Relaxed crystal structures

CuPtF6 (P-1), relaxed in PBE:
{"group": "P-1", "cell": {"a": 5.095, "b": 5.093, "c": 9.699, "alpha": 76.19, "beta": 75.98, "gamma": 61.06}, "sites": [["Cu", "1a", 0, 0, 0], ["Cu", "1h", 0.5, 0.5, 0.5], ["Pt", "2i", 0.2203, 0.2861, 0.25], ["F", "2i", 0.038, 0.3488, 0.8737], ["F", "2i", 0.1476, 0.7369, 0.6285], ["F", "2i", 0.2131, 0.542, 0.375], ["F", "2i", 0.2403, 0.017, 0.1266], ["F", "2i", 0.419, 0.7044, 0.87], ["F", "2i", 0.4702, 0.9287, 0.3712]]}

CuMnF6 (P-1), relaxed in PBE:
{"group": "P-1", "cell": {"a": 5.053, "b": 5.044, "c": 9.343, "alpha": 76.03, "beta": 75.83, "gamma": 61.34}, "sites": [["Cu", "1a", 0, 0, 0], ["Cu", "1h", 0.5, 0.5, 0.5], ["Mn", "2i", 0.2234, 0.2872, 0.2501], ["F", "2i", 0.0143, 0.3592, 0.8685], ["F", "2i", 0.142, 0.7088, 0.6369], ["F", "2i", 0.2262, 0.5224, 0.3716], ["F", "2i", 0.2194, 0.0429, 0.1309], ["F", "2i", 0.4373, 0.7175, 0.8661], ["F", "2i", 0.4365, 0.9494, 0.3691]]}

BaCuF4 (Cmc21), relaxed in PBE:
{"group": "Cmc2_1", "cell": {"a": 4.316, "b": 14.665, "c": 5.784}, "sites": [["Ba", "4a", 0.5, 0.355, 0.455], ["Cu", "4a", 0, 0.4115, -0.0075], ["F", "4a", 0, 0.3325, 0.7143], ["F", "4a", 0, 0.3019, 0.1951], ["F", "4a", 0, 0.4768, 0.3005], ["F", "4a", 0.5, 0.4191, -0.0008]]}

BaCuF4 (R-3), relaxed in PBE:
{"group": "R-3", "cell": {"a": 11.964, "c": 7.27}, "sites": [["Cu", "9e", 0.5, 0, 0], ["Ba", "9d", 0.5, 0, 0.5], ["F", "18f", 0.8034, 0.9089, 0.1562], ["F", "18f", 0.7334, 0.99, 0.4786]]}

Tl4Cu3F12 (P-1), relaxed in PBE:
{"group": "P-1", "cell": {"a": 7.365, "b": 7.542, "c": 7.595, "alpha": 103.71, "beta": 113.83, "gamma": 110.43}, "sites": [["Tl", "1a", 0, 0, 0], ["Tl", "1b", 0, 0, 0.5], ["Tl", "1c", 0, 0.5, 0], ["Tl", "1h", 0.5, 0.5, 0.5], ["Cu", "1e", 0.5, 0.5, 0], ["Cu", "1f", 0.5, 0, 0.5], ["Cu", "1g", 0, 0.5, 0.5], ["F", "2i", 0.0083, 0.2277, 0.2372], ["F", "2i", 0.2216, 0.7024, 0.4913], ["F", "2i", 0.2362, 0.9612, 0.2549], ["F", "2i", 0.2505, 0.4828, 0.7514], ["F", "2i", 0.2775, 0.2876, 0.0163], ["F", "2i", 0.4857, 0.207, 0.6827]]}

PbCuF4 (R-3), relaxed in PBE:
{"group": "R-3", "cell": {"a": 12.542, "c": 6.94}, "sites": [["Cu", "9e", 0.5, 0, 0], ["Pb", "9d", 0.5, 0, 0.5], ["F", "18f", 0.7843, 0.9448, 0.1464], ["F", "18f", 0.7272, 0.9572, 0.5314]]}

SrCuF4 (R-3), relaxed in PBE:
{"group": "R-3", "cell": {"a": 12.429, "c": 6.854}, "sites": [["Cu", "9e", 0.5, 0, 0], ["Sr", "9d", 0.5, 0, 0.5], ["F", "18f", 0.7841, 0.9459, 0.1425], ["F", "18f", 0.727, 0.958, 0.5345]]}

CuNiF7 (P-1), relaxed in PBE:
{"group": "P-1", "cell": {"a": 6.515, "b": 5.007, "c": 7.137, "alpha": 90.67, "beta": 88.27, "gamma": 65.62}, "sites": [["Cu", "2i", 0.7893, 0.8695, 0.7793], ["Ni", "2i", 0.7893, 0.8518, 0.2776], ["F", "2i", 0.7903, 0.7237, 0.0365], ["F", "2i", 0.4885, 0.8474, 0.7483], ["F", "2i", 0.9183, 0.0992, 0.1911], ["F", "2i", 0.0673, 0.549, 0.3043], ["F", "2i", 0.2059, 0.0134, 0.4833], ["F", "2i", 0.6468, 0.244, 0.8667], ["F", "2i", 0.3375, 0.3705, 0.6373]]}

CuGaF6 (R-3), relaxed in PBE:
{"group": "R-3", "cell": {"a": 5.022, "c": 13.259}, "sites": [["Cu", "3a", 0, 0, 0], ["Ga", "3b", 0, 0, 0.5], ["F", "18f", 0.0427, 0.3335, 0.0837]]}

CuCdF4 (R-3), relaxed in PBE:
{"group": "R-3", "cell": {"a": 12.431, "c": 6.461}, "sites": [["Cu", "9e", 0.5, 0, 0], ["Cd", "9d", 0.5, 0, 0.5], ["F", "18f", 0.7684, 0.955, 0.1253], ["F", "18f", 0.7461, 0.9481, 0.5575]]}
